Relaxed structures from a DFT study of interstitial Mn in Si (Fd-3m)

They can include metastable forms and reference structures, such as a clean host or a free molecule. Learned potentials proposed many of the starting structures, and made any amorphous part.

A periodic cell (MnSi216, net moment 3 μB), relaxed in HSE06:
217
Lattice="16.3327 0 0 0 0 16.3327 0 -16.3327 0" pbc="T T T"
Si 0.677 -15.652 0.676
Si 6.124 -15.652 0.68
Si 11.569 -15.654 0.678
Si 3.402 -12.927 0.676
Si 8.847 -12.932 0.681
Si 14.29 -12.93 0.679
Si 0.681 -10.207 0.679
Si 6.124 -10.211 0.683
Si 11.569 -10.208 0.681
Si 3.404 -7.486 0.678
Si 8.847 -7.487 0.682
Si 14.292 -7.486 0.681
Si 0.682 -4.763 0.681
Si 6.126 -4.766 0.677
Si 11.57 -4.764 0.682
Si 3.403 -2.04 0.68
Si 8.849 -2.042 0.677
Si 14.294 -2.041 0.683
Si 4.76 -14.289 2.037
Si 10.211 -14.291 2.039
Si 15.65 -14.291 2.039
Si 2.042 -11.567 2.039
Si 7.486 -11.571 2.043
Si 12.93 -11.569 2.042
Si 4.765 -8.844 2.041
Si 10.208 -8.848 2.043
Si 15.652 -8.847 2.042
Si 2.042 -6.128 2.039
Si 7.486 -6.125 2.041
Si 12.931 -6.125 2.043
Si 4.767 -3.404 2.036
Si 10.208 -3.403 2.041
Si 15.654 -3.403 2.043
Si 2.039 -0.677 2.037
Si 7.487 -0.683 2.036
Si 12.927 -0.681 2.041
Si 8.855 -15.662 3.396
Si 14.286 -15.652 3.399
Si 3.391 -15.641 3.394
Si 0.676 -12.926 3.398
Si 6.117 -12.929 3.401
Si 11.569 -12.931 3.403
Si 3.402 -10.203 3.399
Si 8.847 -10.208 3.404
Si 14.29 -10.207 3.402
Si 0.681 -7.486 3.403
Si 6.126 -7.485 3.404
Si 11.569 -7.486 3.404
Si 3.413 -4.772 3.395
Si 8.847 -4.764 3.401
Si 14.292 -4.763 3.404
Si 6.134 -2.05 3.394
Si 0.679 -2.034 3.401
Si 11.568 -2.043 3.404
Si 7.514 -14.272 4.744
Si 2.022 -3.431 4.744
Si 4.763 -0.68 4.71
Si 2.034 -14.284 4.756
Si 12.928 -14.292 4.764
Si 4.76 -11.564 4.761
Si 10.211 -11.567 4.764
Si 15.65 -11.567 4.764
Si 2.042 -8.845 4.764
Si 7.486 -8.847 4.765
Si 12.93 -8.847 4.764
Si 4.768 -6.124 4.769
Si 10.208 -6.124 4.763
Si 15.65 -6.128 4.764
Si 7.487 -3.403 4.761
Si 12.93 -3.403 4.765
Si 10.207 -0.685 4.769
Si 15.647 -0.677 4.761
Si 11.568 -15.653 6.126
Si 0.672 -15.641 6.113
Si 6.13 -15.607 6.079
Si 3.391 -12.921 6.113
Si 8.855 -12.923 6.135
Si 14.286 -12.927 6.124
Si 0.677 -10.203 6.124
Si 6.124 -10.208 6.125
Si 11.569 -10.205 6.126
Si 3.404 -7.484 6.126
Si 8.846 -7.484 6.125
Si 14.289 -7.486 6.126
Si 0.673 -4.772 6.135
Si 6.126 -4.752 6.126
Si 11.567 -4.763 6.125
Si 3.357 -2.047 6.079
Si 8.836 -2.042 6.126
Si 14.291 -2.04 6.125
Si 10.207 -14.296 7.49
Si 15.647 -14.289 7.482
Si 4.763 -14.237 7.485
Si 2.039 -11.564 7.482
Si 7.487 -11.564 7.489
Si 12.927 -11.568 7.487
Si 4.764 -8.846 7.486
Si 10.208 -8.844 7.486
Si 15.651 -8.844 7.487
Si 2.047 -6.124 7.49
Si 7.482 -6.124 7.484
Si 12.928 -6.125 7.486
Si 4.782 -3.388 7.504
Si 10.207 -3.399 7.484
Si 15.647 -3.404 7.489
Si 1.988 -0.68 7.485
Mn 4.771 -0.688 7.492
Si 7.473 -0.699 7.504
Si 12.929 -0.681 7.486
Si 8.836 -15.654 8.848
Si 14.291 -15.652 8.846
Si 0.679 -12.929 8.839
Si 11.568 -12.932 8.848
Si 3.403 -10.208 8.846
Si 8.849 -10.204 8.848
Si 14.294 -10.211 8.846
Si 0.683 -7.485 8.848
Si 6.125 -7.485 8.847
Si 11.577 -7.493 8.847
Si 3.404 -4.752 8.848
Si 8.866 -4.783 8.841
Si 14.288 -4.766 8.848
Si 11.568 -2.042 8.847
Si 3.357 -15.607 8.852
Si 6.133 -12.921 8.855
Si 0.672 -2.05 8.855
Si 6.204 -2.12 8.926
Si 2.022 -14.272 10.236
Si 7.487 -14.288 10.209
Si 12.93 -14.292 10.208
Si 4.767 -11.564 10.209
Si 10.208 -11.569 10.208
Si 15.654 -11.571 10.208
Si 12.935 -8.852 10.209
Si 2.043 -8.847 10.208
Si 7.487 -8.845 10.209
Si 4.762 -6.124 10.204
Si 10.22 -6.136 10.211
Si 15.652 -6.125 10.208
Si 2.039 -3.403 10.209
Si 12.928 -3.403 10.209
Si 4.782 -0.699 10.194
Si 10.207 -0.678 10.204
Si 15.647 -0.683 10.209
Si 7.543 -3.46 10.265
Si 0.674 -15.662 11.577
Si 6.126 -15.654 11.557
Si 11.567 -15.653 11.568
Si 3.413 -12.923 11.577
Si 8.847 -12.929 11.569
Si 14.291 -12.931 11.569
Si 0.682 -10.208 11.569
Si 6.126 -10.204 11.571
Si 11.57 -10.21 11.569
Si 3.403 -7.484 11.568
Si 8.849 -7.489 11.571
Si 14.293 -7.487 11.569
Si 0.679 -4.764 11.569
Si 6.119 -4.783 11.588
Si 11.572 -4.766 11.571
Si 3.404 -2.042 11.558
Si 8.866 -2.035 11.588
Si 14.287 -2.042 11.571
Si 4.768 -14.296 12.929
Si 10.208 -14.291 12.93
Si 15.65 -14.291 12.933
Si 2.042 -11.567 12.933
Si 7.486 -11.569 12.93
Si 12.931 -11.57 12.93
Si 4.764 -8.844 12.93
Si 10.21 -8.849 12.932
Si 15.654 -8.848 12.93
Si 2.041 -6.124 12.93
Si 7.489 -6.136 12.942
Si 12.933 -6.126 12.932
Si 4.762 -3.399 12.929
Si 10.22 -3.406 12.942
Si 15.652 -3.403 12.93
Si 2.047 -0.685 12.929
Si 7.482 -0.678 12.929
Si 12.928 -0.681 12.93
Si 3.404 -15.653 14.29
Si 8.846 -15.653 14.289
Si 14.289 -15.654 14.291
Si 0.681 -12.93 14.291
Si 6.126 -12.932 14.29
Si 11.569 -12.931 14.291
Si 3.404 -10.205 14.291
Si 8.847 -10.21 14.292
Si 14.292 -10.208 14.291
Si 0.682 -7.486 14.291
Si 6.125 -7.493 14.299
Si 11.57 -7.487 14.292
Si 3.403 -4.763 14.289
Si 8.849 -4.766 14.294
Si 14.293 -4.764 14.292
Si 0.682 -2.043 14.29
Si 6.125 -2.042 14.29
Si 11.576 -2.042 14.298
Si 4.765 -11.568 15.649
Si 4.764 -6.125 15.65
Si 10.208 -0.681 15.65
Si 15.651 -0.681 15.649
Si 2.042 -14.292 15.65
Si 7.486 -14.292 15.652
Si 12.93 -14.292 15.652
Si 10.208 -11.57 15.653
Si 15.652 -11.569 15.652
Si 7.487 -8.852 15.657
Si 2.042 -8.847 15.652
Si 12.931 -8.848 15.653
Si 10.21 -6.126 15.655
Si 15.654 -6.125 15.653
Si 2.043 -3.403 15.652
Si 7.487 -3.403 15.65
Si 12.935 -3.404 15.657
Si 4.764 -0.681 15.651

A periodic cell (MnSi216, charge +1, net moment 4 μB), relaxed in HSE06:
217
Lattice="16.3327 0 0 0 0 16.3327 0 -16.3327 0" pbc="T T T"
Si 6.123 -15.652 0.68
Si 0.695 -15.638 0.695
Si 11.517 -15.559 0.733
Si 3.407 -12.927 0.683
Si 8.831 -12.915 0.672
Si 14.306 -12.916 0.695
Si 0.684 -10.204 0.683
Si 6.123 -10.204 0.68
Si 11.569 -10.205 0.681
Si 3.407 -7.488 0.68
Si 8.847 -7.485 0.683
Si 14.292 -7.488 0.68
Si 0.696 -4.78 0.672
Si 6.125 -4.764 0.683
Si 11.563 -4.762 0.687
Si 14.384 -2.094 0.733
Si 3.406 -2.042 0.681
Si 8.849 -2.048 0.687
Si 4.764 -14.29 2.043
Si 15.658 -14.286 2.048
Si 2.044 -11.567 2.042
Si 7.478 -11.562 2.046
Si 12.931 -11.561 2.045
Si 4.764 -8.847 2.044
Si 10.207 -8.847 2.043
Si 15.653 -8.846 2.043
Si 2.049 -6.133 2.046
Si 7.485 -6.126 2.042
Si 12.93 -6.129 2.039
Si 4.764 -3.404 2.043
Si 10.203 -3.407 2.046
Si 2.05 -0.68 2.045
Si 7.482 -0.681 2.039
Si 12.926 -0.684 2.042
Si 10.152 -14.243 2.098
Si 15.701 -3.459 2.098
Si 3.407 -15.651 3.407
Si 8.826 -15.662 3.423
Si 14.295 -15.649 3.399
Si 0.685 -12.925 3.407
Si 6.122 -12.929 3.405
Si 11.577 -12.915 3.418
Si 3.403 -10.208 3.404
Si 8.845 -10.206 3.404
Si 14.292 -10.204 3.407
Si 0.682 -7.489 3.405
Si 6.124 -7.486 3.403
Si 11.567 -7.485 3.403
Si 3.405 -4.765 3.404
Si 8.843 -4.768 3.407
Si 14.281 -4.785 3.423
Si 0.696 -2.034 3.418
Si 6.125 -2.044 3.403
Si 11.563 -2.048 3.4
Si 2.044 -14.291 4.765
Si 7.474 -14.287 4.775
Si 12.931 -14.294 4.766
Si 4.762 -11.568 4.766
Si 10.204 -11.562 4.772
Si 15.653 -11.567 4.765
Si 2.043 -8.848 4.766
Si 7.484 -8.846 4.765
Si 12.93 -8.844 4.764
Si 4.764 -6.126 4.765
Si 10.207 -6.126 4.765
Si 15.656 -6.136 4.775
Si 2.049 -3.407 4.772
Si 7.485 -3.404 4.765
Si 12.93 -3.4 4.767
Si 4.766 -0.681 4.764
Si 10.21 -0.681 4.767
Si 15.65 -0.68 4.766
Si 0.681 -15.651 6.124
Si 6.118 -15.653 6.131
Si 11.569 -15.652 6.127
Si 3.402 -12.93 6.127
Si 8.845 -12.929 6.128
Si 14.293 -12.93 6.124
Si 0.681 -10.208 6.127
Si 6.124 -10.208 6.125
Si 11.569 -10.204 6.127
Si 3.403 -7.487 6.125
Si 8.846 -7.486 6.125
Si 14.291 -7.492 6.131
Si 0.682 -4.766 6.128
Si 6.124 -4.765 6.125
Si 11.567 -4.764 6.124
Si 3.407 -2.042 6.127
Si 8.847 -2.044 6.124
Si 14.292 -2.042 6.127
Si 4.76 -14.29 7.49
Si 10.206 -14.29 7.485
Si 15.653 -14.291 7.485
Si 2.042 -11.569 7.487
Si 7.484 -11.568 7.487
Si 12.93 -11.568 7.483
Si 15.653 -8.851 7.49
Si 4.763 -8.848 7.486
Si 10.206 -8.847 7.486
Si 2.043 -6.127 7.487
Si 7.484 -6.126 7.485
Si 12.93 -6.126 7.483
Si 4.764 -3.405 7.486
Si 10.207 -3.404 7.485
Si 15.653 -3.405 7.485
Si 2.043 -0.681 7.483
Si 7.485 -0.681 7.483
Si 12.93 -0.681 7.485
Si 3.401 -15.653 8.848
Si 8.842 -15.651 8.843
Si 14.291 -15.652 8.844
Si 0.68 -12.93 8.846
Si 6.123 -12.93 8.847
Si 11.567 -12.926 8.842
Si 3.402 -10.208 8.847
Si 8.845 -10.208 8.846
Si 14.29 -10.209 8.848
Si 0.681 -7.488 8.847
Si 6.124 -7.487 8.846
Si 11.569 -7.488 8.842
Si 3.403 -4.766 8.846
Si 8.845 -4.765 8.844
Si 14.292 -4.768 8.843
Si 0.684 -2.044 8.842
Si 6.123 -2.042 8.842
Si 11.568 -2.042 8.844
Si 2.043 -14.289 10.207
Si 7.484 -14.291 10.206
Si 12.929 -14.288 10.199
Si 4.763 -11.569 10.208
Si 10.208 -11.567 10.206
Si 15.654 -11.568 10.207
Si 2.042 -8.848 10.208
Si 7.484 -8.848 10.207
Si 12.93 -8.845 10.206
Si 4.762 -6.127 10.207
Si 10.204 -6.133 10.201
Si 15.653 -6.127 10.206
Si 2.044 -3.403 10.206
Si 7.478 -3.407 10.201
Si 12.931 -3.406 10.199
Si 4.766 -0.681 10.206
Si 10.205 -0.68 10.199
Si 15.656 -0.681 10.199
Si 0.687 -15.661 11.562
Si 6.125 -15.651 11.568
Si 11.554 -15.637 11.554
Si 3.403 -12.93 11.569
Si 8.842 -12.925 11.564
Si 14.282 -12.924 11.562
Si 0.68 -10.208 11.569
Si 6.123 -10.208 11.568
Si 11.567 -10.204 11.565
Si 3.402 -7.488 11.568
Si 8.845 -7.489 11.568
Si 14.293 -7.486 11.568
Si 0.685 -4.769 11.564
Si 6.122 -4.766 11.568
Si 11.577 -4.779 11.554
Si 14.306 -2.057 11.554
Si 3.407 -2.044 11.565
Si 8.831 -2.034 11.554
Si 4.764 -14.291 12.929
Si 10.202 -14.286 12.924
Si 15.676 -14.267 12.906
Si 2.043 -11.568 12.928
Si 7.484 -11.567 12.929
Si 12.929 -11.561 12.927
Si 4.76 -8.851 12.929
Si 10.206 -8.846 12.929
Si 15.653 -8.847 12.929
Si 2.043 -6.127 12.929
Si 7.475 -6.136 12.926
Si 12.931 -6.128 12.932
Si 10.152 -3.459 12.882
Si 4.764 -3.404 12.929
Si 15.658 -3.409 12.924
Si 2.05 -0.681 12.927
Si 7.483 -0.68 12.932
Si 12.918 -0.693 12.868
Si 11.518 -2.093 14.197
Si 3.406 -15.652 14.291
Si 8.851 -15.649 14.287
Si 14.318 -15.625 14.262
Si 0.687 -12.924 14.3
Si 6.125 -12.93 14.289
Si 11.554 -12.916 14.276
Si 3.401 -10.209 14.292
Si 8.843 -10.204 14.29
Si 14.291 -10.205 14.291
Si 0.681 -7.486 14.289
Si 6.119 -7.492 14.292
Si 11.569 -7.488 14.29
Si 3.407 -4.768 14.29
Si 8.826 -4.784 14.301
Si 14.295 -4.76 14.287
Si 0.695 -2.056 14.276
Si 6.123 -2.042 14.29
Mn 12.932 -0.678 15.65
Si 2.05 -14.288 15.653
Si 7.483 -14.294 15.651
Si 12.918 -14.231 15.665
Si 4.766 -11.568 15.652
Si 10.205 -11.561 15.651
Si 15.655 -11.561 15.653
Si 2.043 -8.845 15.652
Si 7.485 -8.844 15.653
Si 12.93 -8.846 15.652
Si 4.766 -6.126 15.653
Si 10.211 -6.128 15.652
Si 15.65 -6.128 15.651
Si 2.05 -3.406 15.651
Si 7.482 -3.4 15.652
Si 12.926 -3.403 15.656
Si 4.764 -0.681 15.652
Si 10.207 -0.684 15.656
Si 15.712 -0.693 15.665

A periodic cell (MnSi216, charge +2, net moment 5 μB), relaxed in HSE06:
217
Lattice="16.3327 0 0 0 0 16.3327 0 -16.3327 0" pbc="T T T"
Si 0.676 -15.649 0.68
Si 6.123 -15.647 0.682
Si 11.572 -15.65 0.684
Si 3.399 -12.933 0.684
Si 8.848 -12.936 0.682
Si 14.295 -12.934 0.68
Si 0.677 -10.212 0.684
Si 6.109 -10.222 0.697
Si 11.589 -10.228 0.669
Si 3.389 -7.502 0.697
Si 14.297 -7.487 0.682
Si 0.674 -4.763 0.682
Si 11.582 -4.748 0.697
Si 3.382 -2.022 0.669
Si 8.863 -2.028 0.697
Si 14.294 -2.038 0.684
Si 8.917 -7.556 0.751
Si 6.054 -4.693 0.751
Si 4.761 -14.291 2.044
Si 10.21 -14.292 2.044
Si 15.652 -14.291 2.044
Si 2.039 -11.572 2.043
Si 7.488 -11.58 2.043
Si 12.94 -11.579 2.048
Si 15.652 -8.849 2.044
Si 2.031 -6.123 2.043
Si 12.94 -6.127 2.043
Si 15.651 -3.4 2.044
Si 2.031 -0.671 2.048
Si 7.484 -0.67 2.043
Si 12.933 -0.678 2.043
Si 4.755 -8.856 2.05
Si 10.271 -8.911 2.105
Si 7.485 -6.125 2.088
Si 10.216 -3.394 2.05
Si 4.7 -3.339 2.105
Si 14.292 -15.651 3.405
Si 3.4 -15.649 3.405
Si 8.85 -15.65 3.406
Si 0.679 -12.932 3.405
Si 6.121 -12.933 3.406
Si 11.571 -12.934 3.405
Si 3.394 -10.216 3.411
Si 8.835 -10.228 3.423
Si 14.294 -10.21 3.405
Si 0.677 -7.489 3.406
Si 6.109 -7.502 3.416
Si 11.589 -7.474 3.423
Si 3.382 -4.776 3.423
Si 14.294 -4.76 3.406
Si 8.862 -4.748 3.416
Si 0.677 -2.04 3.405
Si 6.136 -2.022 3.423
Si 11.577 -2.034 3.411
Si 2.039 -14.29 4.766
Si 7.486 -14.291 4.765
Si 12.932 -14.292 4.766
Si 4.762 -11.572 4.767
Si 10.214 -11.579 4.774
Si 15.653 -11.571 4.766
Si 12.94 -8.853 4.774
Si 2.039 -8.848 4.767
Si 7.488 -8.849 4.774
Si 4.762 -6.123 4.774
Si 10.209 -6.127 4.774
Si 15.652 -6.125 4.765
Si 2.031 -3.396 4.774
Si 7.483 -3.401 4.774
Si 12.933 -3.402 4.767
Si 4.757 -0.671 4.774
Si 10.209 -0.678 4.767
Si 15.651 -0.679 4.766
Si 0.679 -15.652 6.126
Si 11.571 -15.651 6.126
Si 6.125 -15.649 6.129
Si 3.4 -12.931 6.126
Si 8.846 -12.934 6.129
Si 14.292 -12.931 6.126
Si 0.679 -10.21 6.126
Si 6.121 -10.212 6.128
Si 11.571 -10.21 6.128
Si 3.399 -7.489 6.128
Si 8.848 -7.487 6.131
Si 14.295 -7.485 6.129
Si 0.676 -4.764 6.129
Si 6.123 -4.763 6.131
Si 11.572 -4.761 6.128
Si 3.4 -2.04 6.128
Si 8.85 -2.038 6.128
Si 14.292 -2.04 6.126
Si 4.761 -14.291 7.486
Si 10.21 -14.291 7.486
Si 15.652 -14.291 7.486
Si 2.039 -11.571 7.485
Si 7.486 -11.571 7.486
Si 12.932 -11.571 7.487
Si 4.761 -8.849 7.485
Si 10.21 -8.849 7.487
Si 15.652 -8.849 7.486
Si 2.04 -6.125 7.486
Si 7.486 -6.125 7.486
Si 12.931 -6.125 7.486
Si 4.761 -3.4 7.487
Si 10.21 -3.4 7.485
Si 15.652 -3.4 7.486
Si 2.039 -0.679 7.487
Si 7.486 -0.679 7.486
Si 12.932 -0.679 7.485
Si 3.401 -15.651 8.846
Si 14.292 -15.652 8.846
Si 8.846 -15.649 8.843
Si 0.679 -12.931 8.846
Si 6.125 -12.934 8.843
Si 11.571 -12.931 8.846
Si 3.4 -10.21 8.843
Si 8.85 -10.212 8.844
Si 14.292 -10.21 8.846
Si 0.676 -7.485 8.843
Si 6.123 -7.487 8.841
Si 11.572 -7.489 8.844
Si 3.399 -4.76 8.844
Si 8.848 -4.763 8.841
Si 14.295 -4.764 8.843
Si 0.679 -2.04 8.846
Si 6.121 -2.038 8.844
Si 11.571 -2.04 8.843
Si 2.039 -14.292 10.206
Si 7.486 -14.291 10.207
Si 12.932 -14.29 10.206
Si 4.757 -11.579 10.198
Si 10.209 -11.572 10.205
Si 15.651 -11.571 10.206
Si 2.031 -8.853 10.198
Si 7.484 -8.849 10.198
Si 12.933 -8.848 10.205
Si 4.762 -6.127 10.198
Si 10.209 -6.123 10.198
Si 15.652 -6.125 10.207
Si 2.039 -3.402 10.205
Si 7.488 -3.401 10.198
Si 12.94 -3.396 10.198
Si 4.762 -0.678 10.205
Si 10.214 -0.671 10.198
Si 15.653 -0.679 10.206
Si 6.136 -10.228 11.549
Si 3.382 -7.474 11.549
Si 11.589 -4.776 11.549
Si 8.835 -2.021 11.549
Si 0.679 -15.651 11.567
Si 6.121 -15.65 11.565
Si 11.571 -15.649 11.567
Si 3.4 -12.934 11.567
Si 8.85 -12.933 11.565
Si 14.292 -12.931 11.567
Si 0.677 -10.21 11.567
Si 11.577 -10.216 11.561
Si 8.862 -7.502 11.556
Si 14.294 -7.489 11.565
Si 0.677 -4.76 11.565
Si 6.109 -4.748 11.556
Si 3.394 -2.034 11.561
Si 14.294 -2.04 11.567
Si 4.761 -14.292 12.928
Si 10.21 -14.291 12.928
Si 15.652 -14.291 12.928
Si 2.031 -11.579 12.924
Si 7.484 -11.58 12.928
Si 12.933 -11.572 12.929
Si 4.7 -8.911 12.867
Si 10.216 -8.856 12.921
Si 15.651 -8.849 12.928
Si 2.031 -6.127 12.928
Si 7.486 -6.125 12.884
Si 12.94 -6.123 12.928
Si 4.755 -3.394 12.921
Si 15.652 -3.4 12.928
Si 10.271 -3.339 12.866
Si 2.039 -0.678 12.929
Si 7.488 -0.67 12.928
Si 12.94 -0.671 12.924
Si 6.054 -7.556 14.221
Si 8.917 -4.693 14.221
Si 3.399 -15.65 14.288
Si 8.848 -15.647 14.29
Si 14.295 -15.649 14.292
Si 0.676 -12.934 14.292
Si 6.123 -12.936 14.29
Si 11.572 -12.933 14.288
Si 3.382 -10.228 14.303
Si 8.863 -10.221 14.275
Si 14.294 -10.212 14.288
Si 0.674 -7.487 14.29
Si 11.582 -7.502 14.275
Si 14.297 -4.763 14.29
Si 3.389 -4.748 14.275
Si 0.677 -2.038 14.288
Si 6.109 -2.028 14.275
Si 11.589 -2.021 14.303
Si 2.04 -14.291 15.652
Si 7.486 -14.291 15.652
Si 12.931 -14.291 15.652
Si 4.762 -11.58 15.65
Si 10.209 -11.58 15.654
Si 15.652 -11.571 15.652
Si 7.485 -8.893 15.652
Si 2.031 -8.849 15.65
Si 12.94 -8.849 15.654
Si 4.717 -6.125 15.652
Mn 7.486 -6.125 15.652
Si 10.254 -6.125 15.652
Si 15.652 -6.125 15.652
Si 2.031 -3.401 15.654
Si 7.486 -3.357 15.652
Si 12.94 -3.401 15.65
Si 4.762 -0.67 15.654
Si 10.209 -0.67 15.65
Si 15.652 -0.679 15.652

A periodic cell (MnSi216, charge +1, net moment 4 μB), relaxed in HSE06:
217
Lattice="16.3327 0 0 0 0 16.3327 0 -16.3327 0" pbc="T T T"
Si 6.125 -15.65 0.681
Si 11.57 -15.653 0.682
Si 0.674 -15.646 0.68
Si 3.398 -12.935 0.682
Si 8.847 -12.933 0.681
Si 14.29 -12.929 0.679
Si 0.681 -10.209 0.682
Si 6.11 -10.223 0.695
Si 11.575 -10.215 0.671
Si 3.406 -7.49 0.684
Si 8.874 -7.515 0.708
Si 14.294 -7.486 0.681
Si 0.678 -4.764 0.681
Si 11.583 -4.749 0.695
Si 3.382 -2.021 0.67
Si 8.85 -2.045 0.684
Si 14.295 -2.038 0.682
Si 6.073 -4.712 0.774
Si 4.762 -14.292 2.042
Si 10.209 -14.292 2.042
Si 15.648 -14.288 2.042
Si 2.04 -11.571 2.042
Si 7.485 -11.578 2.045
Si 12.931 -11.57 2.043
Si 4.758 -8.853 2.047
Si 15.653 -8.848 2.042
Si 2.039 -6.126 2.039
Si 12.938 -6.124 2.045
Si 10.214 -3.397 2.047
Si 15.653 -3.401 2.042
Si 2.03 -0.669 2.045
Si 7.487 -0.678 2.039
Si 12.932 -0.679 2.042
Si 10.232 -8.871 2.065
Si 7.473 -6.112 2.102
Si 4.708 -3.347 2.09
Si 8.849 -15.653 3.403
Si 14.291 -15.65 3.403
Si 3.401 -15.649 3.404
Si 0.678 -12.93 3.403
Si 6.123 -12.935 3.406
Si 11.569 -12.931 3.403
Si 3.398 -10.213 3.407
Si 8.838 -10.215 3.409
Si 14.292 -10.208 3.402
Si 0.681 -7.488 3.403
Si 6.11 -7.501 3.417
Si 11.576 -7.477 3.409
Si 3.387 -4.772 3.418
Si 14.296 -4.762 3.406
Si 8.862 -4.749 3.417
Si 0.678 -2.04 3.404
Si 6.133 -2.026 3.418
Si 11.574 -2.037 3.407
Si 2.039 -14.29 4.765
Si 7.486 -14.294 4.765
Si 12.93 -14.29 4.764
Si 4.763 -11.571 4.766
Si 10.21 -11.57 4.765
Si 15.651 -11.569 4.764
Si 7.485 -8.851 4.772
Si 2.04 -8.848 4.766
Si 12.931 -8.849 4.765
Si 4.761 -6.126 4.772
Si 10.211 -6.124 4.772
Si 15.654 -6.125 4.765
Si 2.034 -3.399 4.771
Si 7.486 -3.4 4.772
Si 12.932 -3.403 4.766
Si 4.759 -0.673 4.771
Si 10.209 -0.679 4.766
Si 15.651 -0.679 4.764
Si 0.68 -15.652 6.125
Si 6.125 -15.65 6.129
Si 11.57 -15.65 6.124
Si 3.401 -12.931 6.125
Si 8.846 -12.929 6.123
Si 14.291 -12.93 6.124
Si 0.678 -10.209 6.124
Si 6.123 -10.212 6.129
Si 11.569 -10.208 6.125
Si 3.398 -7.487 6.129
Si 8.847 -7.486 6.128
Si 14.29 -7.485 6.123
Si 0.679 -4.764 6.129
Si 6.124 -4.764 6.128
Si 11.573 -4.762 6.129
Si 3.401 -2.04 6.127
Si 8.848 -2.038 6.129
Si 14.292 -2.04 6.125
Si 4.761 -14.291 7.486
Si 10.209 -14.288 7.482
Si 15.652 -14.291 7.485
Si 2.039 -11.57 7.484
Si 7.486 -11.571 7.488
Si 12.93 -11.569 7.485
Si 4.762 -8.848 7.486
Si 10.209 -8.848 7.486
Si 15.648 -8.848 7.482
Si 2.041 -6.125 7.488
Si 7.486 -6.125 7.486
Si 12.931 -6.125 7.488
Si 4.762 -3.402 7.486
Si 10.209 -3.401 7.486
Si 15.652 -3.401 7.486
Si 2.04 -0.679 7.486
Si 7.485 -0.68 7.488
Si 12.931 -0.679 7.484
Si 3.402 -15.652 8.846
Si 14.291 -15.652 8.846
Si 8.846 -15.646 8.84
Si 0.68 -12.931 8.846
Si 6.125 -12.935 8.845
Si 11.57 -12.93 8.845
Si 3.401 -10.209 8.844
Si 8.849 -10.209 8.847
Si 14.291 -10.209 8.845
Si 0.674 -7.486 8.841
Si 6.125 -7.487 8.845
Si 11.57 -7.488 8.847
Si 3.403 -4.762 8.847
Si 8.848 -4.764 8.845
Si 14.296 -4.764 8.845
Si 0.68 -2.041 8.846
Si 6.123 -2.042 8.847
Si 11.57 -2.04 8.844
Si 2.04 -14.292 10.206
Si 7.485 -14.294 10.207
Si 12.931 -14.29 10.206
Si 4.759 -11.577 10.2
Si 10.209 -11.571 10.206
Si 15.651 -11.57 10.206
Si 2.03 -8.851 10.197
Si 7.487 -8.845 10.205
Si 12.932 -8.848 10.206
Si 4.766 -6.125 10.204
Si 10.205 -6.126 10.205
Si 15.655 -6.125 10.207
Si 2.041 -3.402 10.207
Si 7.486 -3.405 10.204
Si 12.937 -3.399 10.2
Si 4.763 -0.68 10.207
Si 10.212 -0.669 10.196
Si 15.653 -0.679 10.206
Si 3.382 -7.476 11.548
Si 8.837 -2.021 11.548
Si 0.68 -15.652 11.568
Si 6.123 -15.653 11.569
Si 11.57 -15.649 11.567
Si 3.401 -12.933 11.568
Si 8.848 -12.935 11.564
Si 14.292 -12.931 11.567
Si 0.678 -10.209 11.567
Si 6.133 -10.223 11.553
Si 11.574 -10.213 11.564
Si 8.85 -7.49 11.573
Si 14.295 -7.487 11.565
Si 0.681 -4.762 11.569
Si 6.119 -4.758 11.571
Si 11.584 -4.772 11.553
Si 3.399 -2.038 11.565
Si 14.293 -2.04 11.568
Si 4.762 -14.292 12.929
Si 10.209 -14.292 12.928
Si 15.652 -14.291 12.928
Si 2.034 -11.576 12.926
Si 7.486 -11.578 12.927
Si 12.932 -11.571 12.93
Si 4.708 -8.895 12.874
Si 10.214 -8.853 12.924
Si 15.653 -8.848 12.928
Si 2.038 -6.125 12.933
Si 7.482 -6.121 12.93
Si 12.938 -6.126 12.927
Si 4.759 -3.398 12.925
Si 15.652 -3.402 12.929
Si 10.256 -3.347 12.874
Si 2.041 -0.68 12.929
Si 7.486 -0.677 12.932
Si 12.937 -0.673 12.926
Si 6.073 -7.58 14.24
Si 8.94 -4.711 14.238
Si 3.403 -15.653 14.289
Si 8.848 -15.65 14.291
Si 14.296 -15.65 14.291
Si 0.679 -12.935 14.291
Si 6.124 -12.933 14.291
Si 11.573 -12.935 14.289
Si 3.387 -10.223 14.299
Si 8.862 -10.223 14.276
Si 14.296 -10.212 14.289
Si 0.678 -7.487 14.291
Si 11.583 -7.501 14.276
Si 3.405 -4.758 14.285
Si 14.294 -4.764 14.291
Si 0.681 -2.042 14.289
Si 6.119 -2.044 14.285
Si 11.584 -2.026 14.299
Si 7.473 -8.909 15.64
Si 4.763 -6.121 15.648
Si 10.268 -6.112 15.639
Si 7.482 -3.403 15.648
Si 2.041 -14.294 15.652
Si 7.486 -14.292 15.652
Si 12.932 -14.294 15.652
Si 4.761 -11.578 15.653
Si 10.211 -11.578 15.651
Si 15.654 -11.571 15.652
Si 12.939 -8.85 15.651
Si 2.039 -8.845 15.653
Mn 7.488 -6.128 15.655
Si 15.653 -6.125 15.652
Si 2.038 -3.405 15.652
Si 12.938 -3.4 15.653
Si 4.766 -0.677 15.652
Si 10.206 -0.678 15.653
Si 15.655 -0.68 15.652
